Relaxed crystal structures

Fe14GaAl (Cmmm), relaxed in r2SCAN:
{"group": "Cmmm", "cell": {"a": 5.924, "b": 8.033, "c": 8.013}, "sites": [["Fe", "2a", 0, 0, 0], ["Fe", "2b", 0.5, 0, 0], ["Fe", "4e", 0.25, 0.25, 0], ["Fe", "4f", 0.25, 0.25, 0.5], ["Fe", "8n", 0, 0.2482, 0.2544], ["Fe", "8o", 0.251, 0, 0.2441], ["Ga", "2c", 0.5, 0, 0.5], ["Al", "2d", 0, 0, 0.5]]}

MnFeCo4GaSi (P4/mmm), relaxed in r2SCAN:
{"group": "P4/mmm", "cell": {"a": 3.972, "c": 5.632}, "sites": [["Co", "4i", 0, 0.5, 0.254], ["Fe", "1c", 0.5, 0.5, 0], ["Mn", "1b", 0, 0, 0.5], ["Ga", "1a", 0, 0, 0], ["Si", "1d", 0.5, 0.5, 0.5]]}
